Relaxed structures from a DFT study of the aqueous equilibrium [SiF2(OH)3]⁻ ⇌ [SiO2F2]²⁻ + H2O + H⁺

They can include metastable forms and fragments. Learned potentials proposed many of the starting structures.

A dissolved species (2 F, 2 O and 1 Si atoms, charge -2, singlet), relaxed in B3LYP-D4 in a continuum of water:
5
pbc="F F F"
Si 0.067 -0.096 0.078
F -0.271 1.519 0.342
F -0.657 -0.212 -1.424
O -0.769 -0.956 1.108
O 1.63 -0.255 -0.104

A dissolved species (2 F, 4 H, 4 O and 1 Si atoms, charge -2, singlet), relaxed in B3LYP-D4 in a continuum of water:
11
pbc="F F F"
Si -0.172 0.139 -0.343
F 0.179 1.718 -1.034
F -1.559 0.028 -1.388
O -0.509 -1.477 0.362
O -1.251 0.919 0.864
O 1.276 0.378 0.692
O 0.78 -0.639 -1.633
H -1.152 -1.364 1.074
H 1.393 -0.41 1.239
H 1.717 -0.564 -1.411
H -0.703 1.271 1.577

A dissolved species (2 F, 2 H, 3 O and 1 Si atoms, charge -2, singlet), relaxed in B3LYP-D4 in a continuum of water:
8
pbc="F F F"
Si -0.153 0.117 -0.372
F 0.36 -1.513 0.334
F -0.536 1.8 -0.689
O 1.447 0.632 -0.05
O -1.269 0.197 0.923
O -0.566 -0.473 -1.799
H 1.979 -0.121 0.242
H -1.261 -0.638 1.411

A dissolved species with 12 outer waters (2 F, 28 H, 16 O and 1 Si atoms, charge -2, singlet), relaxed in B3LYP-D4 in a continuum of water:
47
pbc="F F F"
Si 0.508 -0.114 -0.165
F 0.97 1.547 -0.522
F -0.661 0.013 -1.471
O 0.05 -1.815 0.127
O -0.8 0.483 0.899
O 1.66 -0.064 1.195
O 1.713 -0.702 -1.304
H -0.737 -1.892 0.691
H 2.001 -0.948 1.401
H 2.468 -0.095 -1.411
H -0.459 0.903 1.711
O -4.294 -1.756 -0.309
H -3.661 -1.798 -1.074
H -4.732 -2.62 -0.298
O -2.481 -1.737 -2.331
H -1.896 -2.528 -2.267
H -1.876 -1.021 -2.028
O -2.459 -1.452 1.792
H -3.132 -1.566 1.083
H -1.925 -0.667 1.506
O -0.395 -3.549 -1.903
H 0.179 -3.162 -2.601
H -0.213 -2.952 -1.127
O 2.073 -3.128 1.279
H 1.752 -3.449 2.135
H 1.274 -2.716 0.847
O -1.819 4.531 0.382
H -2.288 4.905 1.143
H -2.216 3.628 0.254
O 0.032 2.057 3.198
H -0.77 2.425 3.599
H 0.299 2.722 2.513
O 0.732 3.675 1.099
H 0.854 2.912 0.489
H -0.145 4.048 0.847
O -2.739 2.007 -0.03
H -1.996 1.414 0.301
H -3.507 1.775 0.513
O 1.23 -1.977 -3.552
H 2.079 -2.361 -3.814
H 1.426 -1.459 -2.709
O 3.689 1.604 1.044
H 4.365 1.269 1.651
H 2.912 0.967 1.133
O 4.063 0.994 -1.595
H 4.834 0.415 -1.684
H 4.037 1.237 -0.635

A dissolved species with 12 outer waters (2 F, 24 H, 14 O and 1 Si atoms, charge -2, singlet), relaxed in B3LYP-D4 in a continuum of water:
41
pbc="F F F"
Si -0.499 -0.848 -1.501
F -1.666 0.003 -2.271
F -0.208 -2.012 -2.616
O -1.138 -1.532 -0.211
O 0.794 0.05 -1.337
O 0.796 2.485 -0.297
H 0.763 1.566 -0.698
H 0.422 2.364 0.611
O -3.068 -3.392 -0.802
H -2.365 -2.725 -0.595
H -2.592 -4.234 -0.849
O 0.082 -3.831 0.534
H -0.216 -4.018 1.436
H -0.381 -2.986 0.283
O 2.522 -0.441 0.605
H 3.001 0.411 0.679
H 1.887 -0.291 -0.157
O -1.604 3.317 -1.35
H -1.636 4.284 -1.382
H -0.692 3.1 -1.03
O 0.136 -0.668 2.07
H -0.374 -0.981 1.281
H 1.053 -0.596 1.723
O 3.454 2.229 0.423
H 2.521 2.432 0.161
H 3.595 2.722 1.245
O 2.811 -3.214 0.489
H 1.854 -3.444 0.521
H 2.823 -2.234 0.547
O -2.858 2.37 0.979
H -2.508 2.69 0.117
H -3.057 1.411 0.847
O -0.37 2.048 2.166
H -1.29 2.172 1.83
H -0.237 1.068 2.184
O -3.343 -0.334 0.746
H -3.487 -0.7 1.631
H -2.518 -0.785 0.412
O 2.525 0.793 -3.206
H 1.86 0.498 -2.519
H 3.209 1.253 -2.697
